Relaxed crystal structures

Sr3Ni2O5 (Cmcm), no spin, relaxed in r2SCAN:
{"group": "Cmcm", "cell": {"a": 3.614, "b": 41.03, "c": 3.761}, "sites": [["Sr", "4c", 0, 0.4344, 0.25], ["Sr", "4c", 0, 0.1302, 0.25], ["Sr", "4c", 0, 0.2183, 0.25], ["Ni", "4c", 0, 0.0246, 0.25], ["Ni", "4c", 0, 0.326, 0.25], ["O", "4c", 0, 0.9794, 0.25], ["O", "4c", 0, 0.0699, 0.25], ["O", "4c", 0, 0.3726, 0.25], ["O", "4c", 0, 0.6743, 0.25], ["O", "4c", 0, 0.2795, 0.25]]}
